Relaxed structures: Pnma TiSi(001) on Pa-3 MgSe2(110)

5 cells of TiSi(001) on 2 of MgSe2(110), with [100] along [001]; the film is strained by +0.5% and −0.9% in the plane and +0.1% along its normal. The learned potential PET-MAD placed the film on the substrate, for up to three pairs of terminations. DFT then relaxed up to 6 Å on each side of the interface, with the rest of the substrate held and the rest of the film rigid, and the same atoms of each slab alone.

The interface (32 Mg, 64 Se, 50 Si and 50 Ti atoms), relaxed in r2SCAN+rVV10:
196
Lattice="6.4411 0 0 0 18.2182 0 0 0 44.8" pbc="T T F"
Se 5.458 2.262 7.24
Se 5.458 11.371 7.24
Se 5.722 5.902 8.179
Se 0.795 7.771 8.243
Se 5.722 15.011 8.179
Se 0.795 16.88 8.243
Mg 3.246 2.304 8.585
Mg 3.246 11.413 8.585
Mg 3.304 6.923 8.662
Mg 3.304 16.032 8.662
Se 0.571 2.331 9.065
Se 0.571 11.44 9.065
Se 3.967 0.098 9.652
Se 3.967 9.207 9.652
Mg 6.397 4.597 10.449
Mg 6.397 13.706 10.449
Mg 0.112 9.101 10.494
Mg 0.112 18.209 10.494
Se 2.466 5.49 10.618
Se 2.466 14.599 10.618
Se 3.917 3.616 10.692
Se 3.917 12.725 10.692
Se 2.553 -0.001 11.591
Se 2.553 9.108 11.591
Se 5.768 6.844 11.856
Se 5.768 15.953 11.856
Se 5.755 1.307 12.849
Mg 3.22 2.277 12.849
Se 0.686 3.248 12.849
Mg 3.22 6.832 12.849
Se 5.755 10.416 12.849
Mg 3.22 11.386 12.849
Se 0.686 12.357 12.849
Mg 3.22 15.941 12.849
Se 0.686 6.832 13.819
Se 0.686 15.941 13.819
Se 3.907 4.554 14.156
Se 3.907 13.664 14.156
Mg 0 0 15.126
Se 2.534 0.97 15.126
Mg 0 4.554 15.126
Se 3.907 8.139 15.126
Mg 0 9.109 15.126
Se 2.534 10.079 15.126
Mg 0 13.664 15.126
Se 3.907 17.248 15.126
Se 2.534 4.554 16.096
Se 2.534 13.664 16.096
Se 5.755 2.277 16.433
Se 5.755 11.386 16.433
Mg 3.22 2.277 17.404
Se 5.755 5.862 17.404
Mg 3.22 6.832 17.404
Se 0.686 7.802 17.404
Mg 3.22 11.386 17.404
Se 5.755 14.97 17.404
Mg 3.22 15.941 17.404
Se 0.686 16.911 17.404
Se 0.686 2.277 18.374
Se 0.686 11.386 18.374
Se 3.907 0 18.71
Se 3.907 9.109 18.71
Mg 0.033 0.005 19.604
Se 3.943 3.593 19.612
Se 2.481 14.561 19.613
Mg 6.432 4.635 19.663
Se 2.548 5.512 19.693
Mg 0.013 9.108 19.726
Se 3.86 12.628 19.713
Mg 6.377 13.602 19.694
Se 2.573 0.014 20.69
Se 2.574 8.989 20.719
Se 5.771 15.981 20.905
Se 5.761 6.898 20.958
Se 5.752 1.29 21.801
Se 0.763 3.175 21.769
Mg 3.219 15.887 21.754
Mg 3.311 2.401 21.886
Se 0.645 12.318 22.03
Mg 3.323 6.489 22.066
Se 5.721 10.365 22.127
Mg 3.167 11.263 22.127
Se 0.739 6.836 22.936
Se 0.697 15.922 22.86
Se 3.846 13.736 23.082
Se 3.861 4.266 23.562
Mg 6.361 18.122 23.965
Mg 6.281 3.776 24.104
Mg 6.269 13.714 24.131
Mg 0.168 9.079 24.415
Se 4.098 7.426 24.642
Se 3.869 17.704 24.606
Se 2.444 10.554 24.657
Se 1.248 1.709 25.041
Se 2.396 14.21 25.031
Se 1.214 5.43 25.373
Ti 3.462 5.275 26.426
Ti 3.346 1.424 26.512
Ti 3.47 8.941 26.548
Ti 3.427 12.341 26.504
Si 5.382 7.074 26.584
Si 5.354 10.638 26.577
Si 5.261 14.222 26.619
Ti 3.469 16 26.59
Si 5.051 3.316 26.719
Si 5.239 17.858 26.663
Ti 0.173 1.546 27.562
Si 2.004 3.358 27.619
Si 1.962 7.097 27.628
Si 1.907 10.651 27.648
Ti 0.12 5.11 27.688
Si 1.943 14.231 27.697
Si 1.948 17.836 27.667
Ti 0.132 8.868 27.842
Ti 0.116 12.452 27.838
Ti 0.115 16.047 27.797
Si 2.52 5.199 29.034
Ti 4.333 7.028 29.008
Ti 4.342 10.652 29.019
Ti 4.326 14.246 29.029
Si 2.486 1.511 29.061
Ti 4.284 3.34 29.129
Si 2.542 8.848 29.132
Si 2.529 12.428 29.135
Si 2.527 16.065 29.135
Ti 4.29 17.897 29.065
Si 5.767 1.518 30.111
Si 5.753 5.178 30.14
Ti 1.123 3.362 30.243
Ti 1.128 7.007 30.228
Si 5.74 8.814 30.2
Si 5.741 12.449 30.201
Si 5.736 16.088 30.183
Ti 1.11 17.893 30.238
Ti 1.116 10.635 30.267
Ti 1.114 14.261 30.263
Ti 3.364 1.523 31.512
Ti 3.357 5.164 31.508
Ti 3.376 8.806 31.547
Ti 3.374 16.097 31.541
Si 5.177 3.343 31.618
Si 5.177 6.987 31.618
Si 5.177 10.63 31.618
Ti 3.378 12.454 31.554
Si 5.177 14.274 31.618
Si 5.177 17.918 31.618
Si 1.957 3.343 32.676
Si 1.957 6.986 32.676
Si 1.957 10.63 32.676
Si 1.957 14.274 32.676
Si 1.957 17.917 32.676
Ti 0.156 1.527 32.751
Ti 0.156 5.171 32.751
Ti 0.156 8.814 32.751
Ti 0.156 12.458 32.751
Ti 0.156 16.102 32.751
Ti 4.325 3.344 34.042
Ti 4.325 6.988 34.042
Ti 4.325 10.632 34.042
Ti 4.325 14.275 34.042
Ti 4.325 17.919 34.042
Si 2.53 1.522 34.092
Si 2.53 5.166 34.092
Si 2.53 8.81 34.092
Si 2.53 12.453 34.092
Si 2.53 16.097 34.092
Si 5.735 1.524 35.168
Ti 1.097 3.343 35.206
Si 5.735 5.168 35.168
Ti 1.097 6.987 35.206
Si 5.735 8.811 35.168
Ti 1.097 10.63 35.206
Si 5.735 12.455 35.168
Ti 1.097 14.274 35.206
Si 5.735 16.099 35.168
Ti 1.097 17.918 35.206
Ti 3.349 1.523 36.499
Ti 3.349 5.167 36.499
Ti 3.349 8.811 36.499
Ti 3.349 12.454 36.499
Ti 3.349 16.098 36.499
Si 5.162 3.347 36.719
Si 5.162 6.991 36.719
Si 5.162 10.634 36.719
Si 5.162 14.278 36.719
Si 5.162 17.922 36.719
Ti 0.344 1.525 37.558
Ti 0.344 5.169 37.558
Ti 0.344 8.812 37.558
Ti 0.344 12.456 37.558
Ti 0.344 16.1 37.558
Si 2.027 3.347 37.659
Si 2.027 6.991 37.659
Si 2.027 10.634 37.659
Si 2.027 14.278 37.659
Si 2.027 17.922 37.659

The strained slab of Pnma TiSi(001) alone (50 Si and 50 Ti atoms), relaxed in r2SCAN+rVV10:
100
Lattice="6.4411 0 0 0 18.2182 0 0 0 25.6" pbc="T T F"
Si 5.227 3.309 7.244
Si 5.226 6.953 7.244
Si 5.227 10.596 7.244
Si 5.226 14.24 7.244
Si 5.227 17.884 7.244
Ti 3.55 1.487 7.344
Ti 3.55 5.131 7.344
Ti 3.55 8.775 7.344
Ti 3.55 12.418 7.344
Ti 3.55 16.062 7.344
Si 1.945 3.309 8.186
Si 1.945 6.952 8.186
Si 1.945 10.596 8.186
Si 1.945 14.24 8.186
Si 1.945 17.883 8.186
Ti 0.083 1.487 8.447
Ti 0.083 5.131 8.447
Ti 0.083 8.774 8.447
Ti 0.084 12.418 8.447
Ti 0.084 16.062 8.447
Si 2.482 1.487 9.746
Ti 4.29 3.308 9.722
Si 2.482 5.13 9.746
Ti 4.29 6.952 9.722
Si 2.482 8.774 9.746
Ti 4.29 10.596 9.722
Si 2.482 12.418 9.746
Ti 4.29 14.239 9.722
Si 2.482 16.061 9.746
Ti 4.29 17.883 9.722
Si 5.716 1.487 10.846
Si 5.716 5.13 10.846
Si 5.716 8.774 10.846
Si 5.716 12.418 10.846
Si 5.716 16.061 10.846
Ti 1.08 3.308 10.87
Ti 1.08 6.952 10.87
Ti 1.08 10.596 10.87
Ti 1.08 14.239 10.87
Ti 1.08 17.883 10.87
Ti 3.334 1.486 12.184
Ti 3.334 5.13 12.184
Ti 3.334 8.774 12.184
Ti 3.334 12.417 12.184
Ti 3.335 16.061 12.184
Si 5.143 3.308 12.27
Si 5.143 6.952 12.27
Si 5.143 10.595 12.27
Si 5.143 14.239 12.27
Si 5.143 17.883 12.27
Si 1.922 3.308 13.328
Si 1.922 6.951 13.328
Si 1.922 10.595 13.328
Si 1.922 14.239 13.328
Si 1.922 17.882 13.328
Ti 0.121 1.492 13.403
Ti 0.121 5.136 13.403
Ti 0.121 8.779 13.403
Ti 0.121 12.423 13.403
Ti 0.121 16.067 13.403
Si 2.495 1.487 14.744
Ti 4.29 3.309 14.694
Si 2.495 5.131 14.744
Ti 4.29 6.953 14.694
Si 2.495 8.775 14.744
Ti 4.29 10.597 14.694
Si 2.495 12.418 14.744
Ti 4.29 14.24 14.694
Si 2.495 16.062 14.744
Ti 4.29 17.884 14.694
Si 5.7 1.489 15.82
Si 5.7 5.133 15.82
Si 5.7 8.776 15.82
Si 5.7 12.42 15.82
Si 5.7 16.064 15.82
Ti 1.062 3.308 15.858
Ti 1.062 6.952 15.858
Ti 1.062 10.595 15.858
Ti 1.062 14.239 15.858
Ti 1.062 17.883 15.858
Ti 3.315 1.488 17.151
Ti 3.315 5.132 17.151
Ti 3.315 8.776 17.151
Ti 3.315 12.419 17.151
Ti 3.315 16.063 17.151
Si 5.128 3.312 17.372
Si 5.128 6.956 17.372
Si 5.128 10.6 17.372
Si 5.128 14.243 17.372
Si 5.128 17.887 17.372
Ti 0.309 1.49 18.21
Ti 0.309 5.134 18.21
Ti 0.309 8.777 18.21
Ti 0.309 12.421 18.21
Ti 0.309 16.065 18.21
Si 1.993 3.312 18.311
Si 1.993 6.956 18.311
Si 1.993 10.6 18.311
Si 1.993 14.243 18.311
Si 1.993 17.887 18.311
